Relaxed structures: In0.5Al0.3125Ga0.1875As/In0.1875Ga0.8125As0.1875Sb0.8125 on InP(001)

Each layer is strained to the substrate's lattice, and an alloy is one quasirandom cell.

A superlattice of the two layers (Al9As28Ga24In15Sb20), relaxed in r2SCAN:
96
Lattice="8.3226 0 0 0 8.3226 0 0 0 36.4675" pbc="T T T"
In 0.034 0.083 0.711
Al 0.034 4.062 0.681
Al 4.121 4.159 0.785
Al 4.121 8.318 0.777
As 6.261 4.215 2.035
As 2.055 4.106 2.156
As 6.148 8.244 2.153
As 2.17 0.03 2.27
Ga 2.084 6.2 3.539
Ga 6.229 6.196 3.524
Al 2.106 2.102 3.624
In 6.198 2.105 3.62
As 4.158 6.123 4.94
As 8.316 6.232 4.871
As 0.101 2.072 5.01
As 4.039 2.182 5.122
In 0.035 4.198 6.521
Al 4.128 4.204 6.504
In 0.038 8.27 6.52
In 4.125 8.263 6.504
As 6.129 4.17 7.914
As 6.24 -0.001 8.031
As 2.196 4.272 8.031
As 2.086 8.211 8.148
In 6.199 2.122 9.55
In 6.207 6.208 9.55
In 2.117 2.115 9.557
Ga 2.12 6.204 9.555
As 0.105 6.121 10.963
As 8.318 2.199 11.088
As 4.058 6.244 11.078
As 4.162 2.073 11.205
Al 0.035 4.205 12.494
Al 4.135 4.199 12.471
In 0.034 8.278 12.464
Al 4.128 8.279 12.503
As 6.226 4.285 13.793
As 2.108 4.175 13.889
As 6.152 8.201 13.895
As 2.172 8.312 13.997
Al 2.109 2.113 15.279
In 6.204 2.109 15.287
Ga 2.121 6.211 15.334
Ga 6.198 6.211 15.339
As 0.007 6.153 16.645
As 0.113 2.175 16.676
As 4.037 2.084 16.784
As 4.149 6.241 16.799
Ga 0.051 4.168 18.11
In 0.062 8.314 18.133
Ga 4.099 0.034 18.192
Ga 4.123 4.138 18.151
Sb 6.256 4.074 19.633
Sb 6.178 0.132 19.752
Sb 2.084 4.168 19.78
Sb 2.142 0.002 19.953
In 6.179 6.225 21.322
Ga 6.305 2.145 21.405
Ga 2.14 6.179 21.438
Ga 2.016 2.154 21.467
As 8.295 2.215 22.872
Sb 4.188 2.123 22.982
Sb 0.045 6.133 22.955
Sb 4.119 6.22 23.142
In 0.008 0.12 24.43
Ga 8.252 4.065 24.541
Ga 4.154 0.064 24.599
Ga 4.267 4.108 24.672
Sb 2.072 4.109 26.099
As 6.28 4.11 26.088
Sb 6.21 0.025 26.186
Sb 2.112 0.051 26.209
Ga 6.232 6.105 27.569
Ga 6.299 2.195 27.673
Ga 2.113 6.204 27.66
Ga 2.007 2.125 27.772
As 8.302 2.193 29.128
Sb 8.309 6.135 29.146
Sb 4.166 2.117 29.237
Sb 4.193 6.212 29.272
In 8.31 0.104 30.69
Ga 0.017 4.054 30.725
Ga 4.167 0.043 30.826
Ga 4.148 4.126 30.863
Sb 6.281 4.045 32.336
Sb 6.198 0.142 32.44
Sb 2.047 4.108 32.4
Sb 2.116 0.044 32.46
Ga 2.081 6.22 33.933
In 6.22 6.223 33.99
Ga 2.01 2.101 34.104
Ga 6.313 2.132 34.124
Sb 4.157 2.091 35.643
As 0.006 2.167 35.564
Sb 0.103 6.16 35.593
Sb 4.038 6.23 35.657
